Relaxed surfaces of Ca2MgC3O9 (Cc)

Miller indices refer to the conventional cell with roughly a = 12.2 Å, b = 7.0 Å, c = 9.1 Å, beta = 116.6°. A slab's termination, or an adsorbate's site, needn't be the most stable one. Unless it was free, the lattice is the bulk crystal's, which may come from another functional.

A (010) slab (18 C, 12 Ca, 6 Mg and 54 O atoms), relaxed in r2SCAN with the first 36 atoms held:
90
Lattice="9.0702 0 0 3.6792 10.863 0 0 0 27.3995" pbc="T T F"
O 2.468 2.111 11.629
C 8.489 5.464 11.628
O 7.239 10.052 11.675
O 11.774 10.052 12.223
O 7.003 2.111 12.269
C 3.954 5.464 12.27
O 4.927 1.317 12.513
O 9.884 8.878 12.499
O 5.109 5.952 12.629
C 11.164 9.01 12.642
C 5.822 2.229 12.716
O 8.22 5.453 12.886
O 3.118 5.024 13.125
O 2.75 8.063 13.205
O 5.473 3.266 13.383
Mg 8.424 10.289 13.365
Ca 8.471 0.943 13.671
Ca 3.19 2.715 13.723
Ca 10.31 6.374 13.728
Ca 5.029 8.146 13.677
Mg 6.584 4.857 14.034
O 7.313 8.697 14.016
O 0.91 2.632 14.194
O 4.957 10.455 14.274
O 6.38 0.021 14.513
C 7.662 7.66 14.684
O 3.269 0.521 14.77
C 9.324 3.579 14.758
O 8.045 3.446 14.9
O 6.767 6.749 14.887
C 2.115 0.032 15.129
O 8.843 7.542 15.131
O 9.934 4.62 15.177
O 5.399 4.62 15.724
C 6.65 0.032 15.772
O 4.308 7.542 15.77
O 4.181 7.228 8.726
O 6.035 1.423 8.772
O 5.507 4.512 8.751
O 11.108 6.585 9.03
O 3.523 3.479 9.137
C 6.576 0.336 9.186
C 3.041 7.414 9.196
O 7.853 0.329 9.349
C 4.758 3.752 9.427
O 9.473 10.235 9.537
O 11.838 8.465 9.921
Mg 2.147 4.774 9.974
Ca 7.514 2.784 10.061
Ca 5.708 6.335 10.146
Ca 9.597 8.073 10.221
Ca 4.185 1.193 10.288
O 9.977 3.194 10.425
O 5.246 3.199 10.503
Mg 3.685 10.127 10.541
O 7.277 8.082 10.615
O 7.668 5.073 10.741
O 3.654 5.532 11.033
C 1.301 2.159 11.1
O 0.487 1.176 11.238
O 5.334 8.963 11.217
C 6.631 9.05 11.168
O 9.67 5.909 11.299
O 7.831 0.477 16.101
O 3.495 3.532 16.182
C 4.792 3.619 16.231
O 2.326 6.607 16.161
C 3.141 7.591 16.3
O 1.814 0.101 16.366
O 9.508 10.505 16.659
O 5.437 2.651 16.785
Mg 1.845 4.695 16.859
O 7.085 8.631 16.896
O 11.817 8.625 16.974
Ca 6.025 6.625 17.111
Ca 7.757 2.642 17.178
Ca 3.869 0.904 17.254
Ca 9.353 8.215 17.339
Mg 3.987 10.206 17.426
O 9.999 3.033 17.478
O 7.634 4.804 17.862
C 6.597 9.184 17.972
O 9.692 5.76 18.051
C 1.202 1.982 18.204
C 8.415 5.768 18.214
O 5.363 8.911 18.262
O 9.268 1.154 18.369
O 7.874 6.854 18.627
O 7.347 9.944 18.648
O 2.341 1.796 18.673

A (11-1) slab (12 C, 8 Ca, 4 Mg and 36 O atoms), relaxed in r2SCAN with the first 25 atoms held:
60
Lattice="7.002 0 0 -0.0082 9.0774 0 0 0 26.3945" pbc="T T F"
O 0.509 4.179 11.263
O 3.137 6.129 11.534
Ca 1.735 0.474 11.618
Ca 5.255 5.03 11.582
O 4.093 1.327 12.003
C 3.629 2.422 12.511
O 2.356 2.539 12.61
C 2.69 6.65 12.608
O 4.399 3.354 12.895
O 2.936 7.891 12.922
Mg 5.055 8.816 12.938
O 5.537 6.833 13.1
O 0.152 0.256 13.427
O 1.966 5.967 13.425
Mg 1.224 4.02 13.456
O 6.403 4.948 13.843
C 6.142 6.201 14.037
O 0.107 2.392 14.105
C 0.47 1.179 14.276
O 4.657 0.801 14.686
Ca 5.168 3.145 15.097
O 6.464 6.787 15.113
Ca 1.635 7.662 15.142
O 1.175 0.857 15.297
O 2.448 3.867 15.288
O 1.338 0.53 7.61
O 3.9 2.742 8.095
Mg 2.04 2.213 8.239
O 2.121 7.683 8.434
C 2.016 8.914 8.452
O 3.486 4.863 8.704
C 4.069 3.781 8.889
O 1.032 3.566 9.212
O 2.663 0.582 9.398
Ca 1.666 5.886 9.699
Ca 5.002 1.263 9.777
O 4.83 3.547 9.917
O 6.144 6.5 9.994
C 0.557 3.243 10.379
O 0.186 2.042 10.601
C 6.49 7.551 10.61
O 0.721 7.694 10.941
O 5.638 8.487 10.925
C 4.12 0.488 15.81
C 2.937 4.945 15.88
O 4.223 5.032 15.958
O 3.731 8.396 16.08
O 2.186 5.807 16.378
O 4 1.472 16.69
Ca 1.608 2.423 16.889
Ca 5.322 6.796 17.07
O 6.369 3.198 17.194
O 0.554 7.902 17.372
C 6.985 8.831 17.975
O 0.493 0.926 18.211
Mg 5.443 1.56 18.161
C 5.807 3.927 18.198
O 6.075 5.13 18.324
O 5.716 8.704 18.336
O 5.017 3.265 18.963

A (100) slab (12 C, 8 Ca, 4 Mg and 36 O atoms), relaxed in r2SCAN with the first 22 atoms held:
60
Lattice="7.0031 0 0 0 9.0702 0 0 0 25.883" pbc="T T F"
O 6.439 3.287 11.05
O 0.564 7.822 11.05
Ca 1.722 4.278 11.425
Ca 5.281 8.814 11.425
O 2.821 0.41 11.847
O 4.182 4.945 11.847
C 3.18 1.565 12.335
O 4.439 1.834 12.346
C 3.823 6.1 12.335
O 2.564 6.369 12.346
O 2.325 2.401 12.775
O 4.678 6.936 12.775
Mg 5.587 3.469 12.941
Mg 1.416 8.005 12.941
O 6.729 0.119 13.179
O 0.274 4.654 13.179
C 6.31 0.73 14.22
C 0.693 5.265 14.22
O 6.453 2.009 14.353
O 0.55 6.544 14.353
O 2.067 0.045 14.533
O 4.936 4.581 14.533
O 1.751 4.26 7.565
O 3.86 7.229 7.772
Mg 2.298 6.15 7.958
C 2.21 3.905 8.695
C 4.227 7.841 8.848
O 5.593 2.85 9.04
O 1.197 7.454 8.962
O 3.813 9.001 9.155
O 1.939 2.837 9.322
O 2.959 4.805 9.327
Ca 1.719 0.592 9.724
O 5.027 7.237 9.673
Ca 5.268 4.963 9.777
C 6.192 2.435 10.06
C 0.706 7 10.073
O 6.591 1.225 10.2
O 0.411 5.771 10.174
Ca 5.284 6.931 15.014
Ca 1.736 2.304 15.137
O 5.751 0.079 15.172
O 1.286 4.614 15.152
C 4.329 4.238 15.606
C 2.774 8.809 15.569
O 3.198 7.602 15.72
O 3.856 3.092 15.797
O 3.03 0.649 16.413
O 4.225 5.168 16.546
Ca 1.806 6.147 16.789
Ca 5.143 1.372 16.986
O 0.52 2.357 17.168
O 6.336 6.879 17.176
C 0.033 3.327 17.786
Mg 5.692 5.23 17.883
C 6.854 7.916 17.905
O 0.614 4.472 17.98
O 5.778 3.288 18.197
O 1.081 7.841 18.151
O 6.062 8.821 18.253

A (10-1) slab (18 C, 12 Ca, 6 Mg and 54 O atoms), relaxed in r2SCAN with the first 34 atoms held:
90
Lattice="7.0031 0 0 0 11.4691 0 0 0 28.6172" pbc="T T F"
O 2.951 5.624 11.805
O 0.55 11.359 11.805
O 6.323 2.738 12.516
O 4.182 8.473 12.516
Ca 1.779 2.124 13.012
C 2.809 5.089 12.975
Ca 1.722 7.859 13.012
C 0.693 10.823 12.975
O 3.228 3.906 13.219
O 0.274 9.641 13.219
O 5.569 5.165 13.723
O 4.936 10.9 13.723
O 4.065 1.452 13.831
O 6.439 7.186 13.831
O 1.256 0.04 13.9
O 2.245 5.775 13.9
Mg 4.918 3.301 14.265
Mg 5.587 9.036 14.265
C 4.269 0.301 14.387
C 6.236 6.035 14.387
O 1.176 2.801 15.224
O 2.325 8.536 15.224
O 3.822 0.034 15.543
O 6.683 5.769 15.543
O 6.066 2.213 15.623
O 4.439 7.948 15.623
C 0.321 2.116 15.875
C 3.18 7.851 15.875
Ca 1.774 4.965 16.032
Ca 1.728 10.7 16.032
O 4.052 4.17 16.101
O 6.453 9.904 16.101
O 0.68 1.283 16.812
O 2.821 7.018 16.812
O 5.741 1.282 7.649
O 4.764 7.017 7.649
C 6.137 0.768 8.724
C 4.368 6.503 8.724
Ca 5.015 3.266 8.792
O 3.902 5.289 8.827
Ca 5.49 9.001 8.792
O 6.602 11.023 8.827
O 2.167 0.677 9.346
O 1.334 6.412 9.346
O 2.848 2.818 9.43
O 0.654 8.552 9.43
O 6.042 1.479 9.82
O 4.462 7.213 9.82
C 2.684 1.636 9.982
C 0.817 7.37 9.982
Mg 2.276 4.766 10.076
Mg 1.225 10.501 10.076
O 5.822 4.187 10.859
O 4.682 9.922 10.859
O 3.111 1.482 11.194
O 0.391 7.216 11.194
O 0.943 3.698 11.348
O 2.559 9.432 11.348
C 6.687 3.553 11.559
C 3.817 9.287 11.559
Ca 5.204 0.68 11.737
Ca 5.301 6.415 11.737
C 4.23 3.66 17.269
C 6.275 9.395 17.269
Ca 5.142 0.721 17.381
Ca 5.363 6.456 17.381
O 3.734 2.523 17.598
O 6.771 8.258 17.598
O 2.911 0.066 18.141
O 1.501 3.803 18.144
O 4.921 4.313 18.123
O 0.591 5.8 18.141
O 2 9.537 18.144
O 5.583 10.048 18.123
Mg 1.924 1.841 18.34
Mg 1.578 7.576 18.34
C 0.792 4.679 18.784
C 2.71 10.413 18.784
O 5.752 1.466 19.57
O 4.752 7.201 19.57
O 0.933 1.095 19.857
O 0.301 4.457 19.912
O 2.569 6.83 19.857
O 3.2 10.192 19.912
C 6.735 0.731 20.07
C 3.77 6.465 20.07
Ca 5.305 3.636 20.238
Ca 5.2 9.371 20.238
O 4.054 5.418 20.732
O 6.451 11.152 20.732

A (110) slab (24 C, 16 Ca, 8 Mg and 72 O atoms), relaxed in r2SCAN with the first 46 atoms held:
120
Lattice="9.0774 0 0 -3.6619 12.9145 0 0 0 26.7919" pbc="T T F"
O 5.722 3.053 11.21
O -0.648 9.51 11.21
Ca 8.066 2.429 11.418
Ca 1.697 8.886 11.418
C 7.345 5.437 11.524
C 0.975 11.894 11.524
O 8.344 0.065 11.643
O 1.975 6.522 11.643
O -0.802 4.696 11.964
O 1.906 11.154 11.964
O 6.249 5.613 12.189
O -0.121 12.071 12.189
O 2.63 1.711 12.502
Mg 4.66 4.302 12.497
O 5.337 8.169 12.502
Mg -1.709 10.76 12.497
C 2.044 2.792 12.813
O 2.677 3.906 12.812
C 4.752 9.249 12.813
O 5.384 10.364 12.812
O 0.791 2.814 13.136
O 3.499 9.271 13.136
Ca 0.874 5.336 13.396
Ca 3.582 11.793 13.396
O 7.312 2.212 13.586
O 0.942 8.67 13.586
O 5.775 0.632 13.837
C 6.098 1.873 13.798
O -0.594 7.089 13.837
C -0.272 8.33 13.798
O 5.175 2.759 13.99
O 4.338 5.649 14.046
O -1.194 9.217 13.99
O -2.032 12.106 14.046
Ca 3.502 0.511 14.313
Ca 6.21 6.968 14.313
Mg -0.14 2.152 14.878
O 2.415 6.407 14.914
Mg 2.568 8.609 14.878
O 5.123 12.864 14.914
C 3.448 5.629 14.963
C -2.922 12.086 14.963
O 1.808 1.775 15.52
O 0.021 4.383 15.465
O 4.515 8.233 15.52
O 2.729 10.84 15.465
O 5.603 4.284 7.234
O -0.551 10.732 7.36
Ca 7.447 3.146 7.653
C 6.118 5.403 7.715
O 7.401 5.52 7.656
O 1.07 12.273 7.688
C -0.147 11.86 7.78
O 1.724 3.199 8.169
O 5.324 6.214 8.267
O 4.47 9.677 8.427
O -1.053 12.625 8.361
Ca 3.595 4.461 8.53
Ca -2.595 10.783 8.524
C 0.891 3.113 9.112
O -0.162 3.905 9.124
Mg 2.462 12.085 9.058
Mg -0.137 6.042 9.178
C 3.522 9.422 9.225
O 2.483 10.174 9.349
O 6.501 2.065 9.393
O 1.869 5.75 9.541
O 4.519 12.357 9.487
O 4.307 2.53 9.568
O -2.037 8.809 9.617
O 0.048 7.99 9.763
O 3.547 8.386 10.008
O 0.968 2.255 10.058
C 5.483 2.544 10.054
C -0.888 8.764 10.18
Ca 2.748 0.767 10.329
O -1.657 6.003 10.387
Ca 5.436 7.257 10.369
O 1.147 12.59 10.46
O -2.705 11.914 10.649
C 5.173 12.418 10.602
O 3.723 5.455 10.714
C 2.508 5.93 10.66
O 3.583 4.813 15.946
O 0.742 11.842 15.923
O 7.11 5.319 15.97
O -2.78 11.31 15.973
C -0.753 4.971 16.287
O 1.127 8.78 16.325
C 1.925 11.413 16.266
O 7.605 2.241 16.401
Ca 5.484 3.479 16.375
Ca -0.968 9.827 16.369
O 6.468 8.067 16.493
C 5.236 8.536 16.538
O 3.712 1.728 16.587
C 2.472 2.101 16.554
C 7.27 1.517 17.404
C 0.895 8.055 17.39
O 1.941 2.737 17.535
O -0.34 5.285 17.466
O 4.854 9.25 17.487
O 2.282 11.665 17.482
Ca 2.104 5.235 17.649
Ca 4.616 11.423 17.561
Mg 4.521 0.205 17.728
O 6.045 1.469 17.733
Mg -1.8 6.726 17.818
O -0.327 8.096 17.833
O 1.792 7.381 17.93
O 8.166 0.864 18.069
O -0.809 11.063 18.292
O 5.615 4.237 18.396
C 5.041 5.315 18.816
C -1.402 12.046 18.765
O 5.747 6.389 18.94
O 2.929 0.263 18.961
O -2.666 12.1 19.032
Ca 0.973 1.454 19.083
O 3.788 5.31 19.076
